Relaxed structures: LaIrSbO6

One point defect at a time was put into LaIrSbO6: O vacancy; O interstitial; F interstitial. The perfect cell has 27 atoms. Its lattice was held, and the atoms relaxed.

LaIrSbO6 (P312), spin-polarized, relaxed in r2SCAN+D3(BJ):
{"group": "P312", "cell": {"a": 5.286, "c": 5.146}, "sites": [["Ir", "1d", "1/3", "2/3", 0.5], ["La", "1a", 0, 0, 0], ["O", "6l", 0.3631, 0, 0.2907], ["Sb", "1f", "2/3", "1/3", 0.5]]}

A neutral O vacancy in LaIrSbO6 (P312), 27-atom cell, spin-polarized, relaxed in r2SCAN:
26
Lattice="2.6475 -4.5856 -5.1732 -5.295 0 -5.1732 2.6475 4.5856 -5.1732" pbc="T T T"
O -1.722 -2.86 -11.872
O -1.857 0.019 -11.877
O 3.418 0 -11.871
O 0.922 1.591 -11.822
O -1.726 3.021 -11.645
La -2.615 -4.567 -10.333
La 0.06 -0.113 -10.332
O 1.603 -2.787 -8.867
O -1.154 -1.841 -8.904
O 1.991 0.083 -8.848
O -0.916 1.64 -8.833
Ir -2.743 -1.611 -7.756
Ir 2.631 -1.493 -7.771
Sb -2.667 1.507 -7.797
Sb 2.861 1.645 -7.788
Ir 0.058 2.985 -7.766
Sb -0.047 -3.084 -7.719
O 0.88 -1.634 -6.684
O -2.029 -0.043 -6.685
O 1.078 1.704 -6.729
O -1.653 2.801 -6.654
La -0.034 0.08 -5.2
O -0.879 -1.6 -3.674
O 1.863 0.001 -3.685
O 1.703 2.93 -3.685
O -3.379 -0.045 -3.626

A neutral O vacancy in LaIrSbO6 (P312), 27-atom cell, spin-polarized, relaxed in PBEsol:
26
Lattice="2.6499 -4.5897 -5.1163 -5.2997 0 -5.1163 2.6499 4.5897 -5.1163" pbc="T T T"
O -1.835 -0.019 -11.755
O -1.73 -2.895 -11.745
O 3.397 -0.02 -11.707
O 0.886 1.607 -11.681
O -1.707 3.055 -11.508
La -2.624 -4.533 -10.224
La 0.031 -0.103 -10.2
O 1.638 -2.841 -8.764
O -1.162 -1.818 -8.81
O 1.992 0.025 -8.778
O -0.898 1.616 -8.741
Ir 2.641 -1.485 -7.691
Sb -2.655 1.503 -7.712
Sb 2.852 1.651 -7.72
Ir 0.049 3.024 -7.678
Sb -0.046 -3.074 -7.64
Ir -2.761 -1.603 -7.648
O 1.068 1.662 -6.675
O 0.936 -1.614 -6.609
O -1.991 -0.049 -6.598
O -1.623 2.838 -6.581
La -0.022 0.12 -5.161
O 1.682 2.947 -3.652
O -0.926 -1.55 -3.631
O -3.411 -0.065 -3.586
O 1.864 -0.053 -3.638

A neutral O vacancy in LaIrSbO6 (P312), 27-atom cell, spin-polarized, relaxed in r2SCAN+D3(BJ):
26
Lattice="2.643 -4.5779 -5.1459 -5.2861 0 -5.1459 2.643 4.5779 -5.1459" pbc="T T T"
O -1.717 -2.854 -11.807
O -1.851 0.019 -11.809
O 3.413 -0.001 -11.807
O 0.918 1.586 -11.753
O -1.727 3.024 -11.572
La -2.62 -4.539 -10.269
La 0.064 -0.124 -10.271
O -1.159 -1.848 -8.865
O 1.594 -2.773 -8.829
O 2.002 0.091 -8.811
O -0.911 1.632 -8.793
Sb -2.662 1.501 -7.761
Sb -0.049 -3.079 -7.677
Ir -2.744 -1.612 -7.713
Ir 2.629 -1.489 -7.731
Sb 2.859 1.646 -7.741
Ir 0.059 2.978 -7.727
O 1.078 1.698 -6.689
O 0.879 -1.63 -6.645
O -2.025 -0.045 -6.649
O -1.65 2.792 -6.618
La -0.04 0.085 -5.174
O -0.873 -1.597 -3.658
O 1.858 -0.004 -3.672
O 1.7 2.923 -3.673
O -3.372 -0.047 -3.612

A neutral O interstitial in LaIrSbO6 (P312), 27-atom cell, spin-polarized, relaxed in r2SCAN:
28
Lattice="2.6475 -4.5856 -5.1732 -5.295 0 -5.1732 2.6475 4.5856 -5.1732" pbc="T T T"
O -1.69 2.942 -11.869
O -1.7 -2.88 -11.787
O -1.864 0.072 -11.818
O 3.053 0.544 -11.248
La 0.079 0.07 -10.384
La -2.493 -4.514 -10.203
O 1.697 2.774 -8.96
O -3.409 0.094 -8.85
O -1.063 1.76 -8.908
O -0.989 -1.545 -8.833
O 1.963 -0.059 -8.82
O 1.613 -2.917 -8.687
Ir -2.739 -1.402 -7.785
Sb 2.692 1.504 -7.791
Ir 0.044 2.947 -7.796
Sb -0.084 -2.88 -7.691
Ir 2.601 -1.476 -7.668
Sb -2.694 1.624 -7.729
O 0.932 1.505 -6.797
O -1.784 -2.776 -6.693
O -2.005 0.11 -6.653
O 1.157 4.08 -6.731
O 0.939 -1.48 -6.65
O -1.649 2.912 -6.634
La -0.152 0.096 -5.104
O 1.687 -2.87 -3.7
O 1.65 2.994 -3.611
O -3.266 0.077 -3.52

A neutral O interstitial in LaIrSbO6 (P312), 27-atom cell, spin-polarized, relaxed in PBEsol:
28
Lattice="2.6499 -4.5897 -5.1163 -5.2997 0 -5.1163 2.6499 4.5897 -5.1163" pbc="T T T"
O -1.852 0.042 -11.692
O -1.728 2.982 -11.746
O -1.701 -2.855 -11.63
O 3.053 0.553 -11.081
La 0.099 0.065 -10.259
La -2.488 -4.539 -10.113
O 1.668 2.786 -8.886
O -1.009 -1.531 -8.755
O -1.046 1.757 -8.838
O 1.93 -0.062 -8.708
O 1.665 -2.898 -8.587
Ir -2.723 -1.429 -7.706
Sb 2.678 1.521 -7.695
Sb -2.689 1.606 -7.665
Ir 0.038 2.961 -7.714
Sb -0.069 -2.875 -7.602
Ir 2.633 -1.478 -7.58
O 0.895 1.506 -6.715
O -1.809 -2.785 -6.619
O 0.95 -1.458 -6.563
O -1.992 0.058 -6.595
O -1.629 2.92 -6.562
O 1.135 4.073 -6.62
La -0.129 0.079 -5.047
O 1.72 -2.864 -3.651
O 1.833 0.086 -3.634
O 1.644 3.014 -3.58
O -3.256 0.071 -3.508

A neutral O interstitial in LaIrSbO6 (P312), 27-atom cell, spin-polarized, relaxed in r2SCAN+D3(BJ):
28
Lattice="2.643 -4.5779 -5.1459 -5.2861 0 -5.1459 2.643 4.5779 -5.1459" pbc="T T T"
O -1.69 2.939 -11.807
O -1.694 -2.875 -11.717
O -1.86 0.075 -11.747
O 3.048 0.538 -11.181
La 0.081 0.069 -10.325
La -2.484 -4.511 -10.148
O -1.067 1.763 -8.874
O 1.693 2.762 -8.925
O -0.987 -1.543 -8.79
O 1.958 -0.062 -8.773
O 1.61 -2.909 -8.64
Sb 2.687 1.501 -7.751
Ir 0.044 2.941 -7.759
Ir -2.735 -1.399 -7.748
Sb -2.69 1.622 -7.691
Sb -0.084 -2.875 -7.645
Ir 2.597 -1.473 -7.62
O 0.93 1.501 -6.759
O -1.785 -2.773 -6.656
O 1.158 4.074 -6.7
O 0.937 -1.478 -6.602
O -2.002 0.11 -6.617
O -1.644 2.907 -6.596
La -0.157 0.099 -5.073
O 1.684 -2.866 -3.687
O 1.883 0.097 -3.666
O 1.644 2.991 -3.595
O -3.252 0.078 -3.508

A neutral F interstitial in LaIrSbO6 (P312), 27-atom cell, spin-polarized, relaxed in r2SCAN:
28
Lattice="2.6475 -4.5856 -5.1732 -5.295 0 -5.1732 2.6475 4.5856 -5.1732" pbc="T T T"
O -0.835 -1.38 -13.376
O 3.307 -0.156 -11.932
O 0.91 1.536 -11.89
O -1.764 2.857 -11.941
O -1.763 -2.995 -11.697
La -0.109 -0.046 -10.346
O -1.241 1.671 -8.991
O 1.617 2.86 -8.996
O 2.125 -0.174 -8.94
O 1.694 -2.949 -8.761
O -0.97 -1.719 -8.803
O -3.451 -0.065 -8.752
Sb 2.581 1.493 -7.866
Ir -0.107 2.943 -7.913
Sb -0.014 -3.158 -7.76
Ir -2.677 -1.621 -7.76
Sb -2.745 1.44 -7.654
Ir 2.598 -1.542 -7.606
O 0.683 1.25 -7.317
O -1.961 -0.143 -6.674
O 0.903 -1.766 -6.641
O -1.529 2.669 -6.58
O 3.133 0.076 -6.529
La 0.087 0.174 -5.225
F 1.444 2.114 -5.173
La 2.446 4.259 -5.122
O 1.696 -2.979 -3.672
O -3.409 -0.063 -3.705

A neutral F interstitial in LaIrSbO6 (P312), 27-atom cell, spin-polarized, relaxed in PBEsol:
28
Lattice="2.6499 -4.5897 -5.1163 -5.2997 0 -5.1163 2.6499 4.5897 -5.1163" pbc="T T T"
O -0.873 -1.376 -13.246
O 3.321 -0.185 -11.805
O 0.877 1.527 -11.756
O -1.723 2.865 -11.795
O -1.8 -3.01 -11.574
La -0.092 -0.056 -10.233
O -1.216 1.711 -8.929
O 1.612 2.9 -8.891
O 2.065 -0.193 -8.831
O 1.727 -2.948 -8.66
O -0.979 -1.687 -8.709
O -3.437 -0.104 -8.67
Sb 2.59 1.477 -7.775
Ir -0.091 2.956 -7.845
Sb -0.026 -3.154 -7.674
Ir -2.685 -1.619 -7.674
Sb -2.728 1.445 -7.573
Ir 2.6 -1.563 -7.504
O 0.66 1.28 -7.219
O -1.948 -0.131 -6.581
O 0.889 -1.755 -6.549
O -1.545 2.734 -6.518
O 3.115 0.034 -6.42
La 0.096 0.169 -5.174
F 1.52 2.073 -5.116
La 2.456 4.258 -5.058
O 1.695 -3.001 -3.651
O -3.43 -0.057 -3.683

A neutral F interstitial in LaIrSbO6 (P312), 27-atom cell, spin-polarized, relaxed in r2SCAN+D3(BJ):
28
Lattice="2.643 -4.5779 -5.1459 -5.2861 0 -5.1459 2.643 4.5779 -5.1459" pbc="T T T"
O -0.826 -1.368 -13.292
O 3.302 -0.159 -11.868
O -1.765 2.856 -11.878
O 0.909 1.531 -11.825
O -1.758 -2.986 -11.622
La -0.102 -0.05 -10.292
O -1.247 1.669 -8.953
O 1.612 2.852 -8.962
O 2.132 -0.176 -8.902
O -0.966 -1.716 -8.758
O 1.694 -2.944 -8.716
O -3.45 -0.063 -8.705
Ir -0.109 2.936 -7.877
Sb 2.575 1.491 -7.827
Sb -0.012 -3.154 -7.719
Ir -2.672 -1.618 -7.719
Ir 2.595 -1.537 -7.561
Sb -2.741 1.439 -7.611
O 0.677 1.236 -7.292
O 0.901 -1.767 -6.597
O -1.962 -0.144 -6.631
O 3.123 0.082 -6.485
O -1.519 2.656 -6.536
La 0.085 0.173 -5.199
F 1.437 2.114 -5.146
La 2.441 4.255 -5.093
O 1.692 -2.97 -3.661
O -3.4 -0.06 -3.695
